Relaxed point defects in Zr9O2N4 (P-3c1)

Each is one defect in a periodic cell, named by the atoms that it adds and removes. Nearby atoms may have rearranged, and its site needn't be the most stable one. Unless it was free, the lattice is the bulk crystal's, which may come from another functional.

One Zr vacancy (N24O12Zr53), relaxed in r2SCAN:
89
Lattice="-8.4729 -4.8918 0 8.4729 -4.8918 0 0 0 15.6739" pbc="T T T"
N 2.822 -8.153 0.077
N 0.002 -3.264 0.09
N 5.65 -3.268 0.066
Zr 0.915 -8.125 1.282
Zr 3.814 -6.562 1.307
Zr -1.83 -6.542 1.31
Zr -4.749 -4.968 1.287
Zr 0.888 -4.931 1.31
Zr 6.54 -4.936 1.29
Zr 3.77 -3.252 1.268
Zr -1.892 -3.225 1.307
Zr 1.01 -1.625 1.318
O 8.444 -4.874 2.508
O -2.88 -4.882 2.592
O 2.818 -4.91 2.57
N 0.054 -6.594 2.737
N -5.603 -6.509 2.676
N -2.807 -1.642 2.717
Zr -0.907 -8.214 3.933
Zr -3.777 -6.56 3.907
Zr -0.937 -4.892 3.918
Zr 4.719 -4.892 3.918
Zr 1.942 -3.251 3.876
Zr -3.777 -3.223 3.93
Zr -0.907 -1.57 3.904
Zr 1.942 -6.533 3.961
N -2.807 -8.141 5.12
N 0.054 -3.19 5.1
O -2.88 -4.902 5.245
N -5.603 -3.275 5.161
O 2.818 -4.874 5.267
O -0.029 -0.017 5.329
Zr 1.01 -8.159 6.519
Zr -1.892 -6.558 6.53
Zr 0.888 -4.853 6.527
Zr 6.54 -4.848 6.547
Zr -1.83 -3.241 6.527
Zr 3.814 -3.222 6.53
Zr 3.77 -6.532 6.569
Zr -4.749 -4.815 6.55
Zr 0.915 -1.659 6.555
N 0.002 -6.519 7.747
N 5.65 -6.515 7.771
N 2.822 -1.631 7.76
N -2.829 -8.143 7.903
N 2.823 -8.133 7.919
N -0.002 -3.252 7.898
Zr -0.927 -8.095 9.124
Zr -3.823 -6.525 9.127
Zr 1.829 -6.531 9.132
Zr -6.556 -4.923 9.127
Zr -0.898 -4.92 9.129
Zr 4.75 -4.917 9.147
Zr -3.753 -3.202 9.135
Zr 1.89 -3.205 9.131
Zr -0.993 -1.643 9.13
O 0.004 -9.779 10.395
O -2.825 -4.889 10.396
O 2.823 -4.89 10.4
N -5.651 -6.517 10.532
N 0.001 -6.521 10.531
N -2.822 -1.629 10.538
Zr 0.94 -8.158 11.755
Zr -1.882 -6.519 11.755
Zr 3.767 -6.519 11.755
Zr -4.7 -4.892 11.755
Zr 0.947 -4.892 11.755
Zr 6.597 -4.892 11.755
Zr -1.882 -3.265 11.756
Zr 3.767 -3.264 11.756
Zr 0.94 -1.626 11.756
N -5.651 -3.267 12.979
N 0.001 -3.262 12.98
N 5.651 -3.263 12.972
O -2.825 -4.894 13.114
O 2.823 -4.894 13.111
O 0.004 -0.005 13.115
Zr -0.993 -8.141 14.381
Zr -3.753 -6.582 14.376
Zr 1.89 -6.579 14.38
Zr -6.556 -4.86 14.384
Zr -0.898 -4.863 14.382
Zr 4.75 -4.867 14.364
Zr -3.823 -3.259 14.384
Zr 1.829 -3.253 14.379
Zr -0.927 -1.689 14.387
N -0.002 -6.532 15.613
N 2.823 -1.651 15.592
N -2.829 -1.641 15.608

One N vacancy (N23O12Zr54), relaxed in r2SCAN:
89
Lattice="-8.4729 -4.8918 0 8.4729 -4.8918 0 0 0 15.6739" pbc="T T T"
N 0 -6.522 0.001
N 2.827 -8.145 0.072
N -0.008 -3.263 0.072
N 5.654 -3.267 0.072
Zr 0.949 -8.141 1.284
Zr -1.876 -6.535 1.284
Zr 3.816 -6.535 1.302
Zr -4.75 -4.927 1.292
Zr 0.927 -4.892 1.284
Zr 6.554 -4.929 1.302
Zr -1.897 -3.212 1.302
Zr 3.756 -3.206 1.292
Zr 0.994 -1.65 1.292
O -2.851 -4.879 2.556
O 2.849 -4.875 2.556
O 0.002 -0.029 2.556
N -2.824 -1.631 2.697
N 2.824 -1.631 2.699
Zr -0.984 -8.219 3.911
Zr -3.757 -6.514 3.913
Zr 1.961 -6.527 3.911
Zr -6.602 -4.889 3.913
Zr 4.71 -4.902 3.922
Zr -0.977 -4.822 3.911
Zr -3.758 -3.254 3.922
Zr 1.886 -3.273 3.913
Zr -0.952 -1.628 3.922
N -2.831 -8.136 5.14
N -5.66 -3.275 5.14
N 0.018 -3.264 5.14
O -8.46 -4.885 5.279
O -2.825 -4.907 5.279
O 2.812 -4.884 5.279
Zr 0.992 -8.138 6.541
Zr -1.895 -6.574 6.541
Zr 3.754 -6.576 6.537
Zr -4.745 -4.857 6.539
Zr 0.903 -4.856 6.541
Zr 6.549 -4.855 6.537
Zr -1.83 -3.245 6.537
Zr 3.815 -3.246 6.539
Zr 0.93 -1.681 6.539
N 0 -6.522 7.764
N -2.824 -1.631 7.771
N 2.824 -1.631 7.769
N -5.648 -3.261 7.91
N -0.001 -3.261 7.91
N 5.649 -3.262 7.91
Zr -0.926 -8.102 9.134
Zr -3.816 -6.539 9.135
Zr 1.831 -6.535 9.134
Zr -6.55 -4.927 9.135
Zr -0.905 -4.93 9.134
Zr 4.75 -4.927 9.138
Zr -3.757 -3.207 9.138
Zr 1.893 -3.209 9.135
Zr -0.993 -1.65 9.138
O 0 -9.781 10.399
O -2.822 -4.893 10.399
O 2.822 -4.893 10.399
N 0 -6.522 10.536
N -2.824 -1.631 10.539
N 2.824 -1.631 10.537
Zr 0.938 -8.158 11.758
Zr -1.885 -6.517 11.758
Zr 3.765 -6.52 11.757
Zr -4.703 -4.891 11.752
Zr 0.947 -4.892 11.758
Zr 6.593 -4.892 11.757
Zr -1.885 -3.264 11.757
Zr 3.765 -3.265 11.752
Zr 0.939 -1.628 11.752
N -2.823 -8.152 12.974
N 2.822 -8.152 12.974
N 0 -3.263 12.974
O -8.471 -4.89 13.113
O -2.824 -4.894 13.113
O 2.822 -4.891 13.113
Zr -0.993 -8.129 14.38
Zr -3.75 -6.568 14.372
Zr 1.888 -6.579 14.38
Zr -6.558 -4.855 14.372
Zr -0.895 -4.859 14.38
Zr 4.751 -4.855 14.376
Zr 1.835 -3.252 14.372
Zr -3.819 -3.242 14.376
Zr -0.932 -1.687 14.376
N -2.824 -1.631 15.596
N 2.824 -1.631 15.593
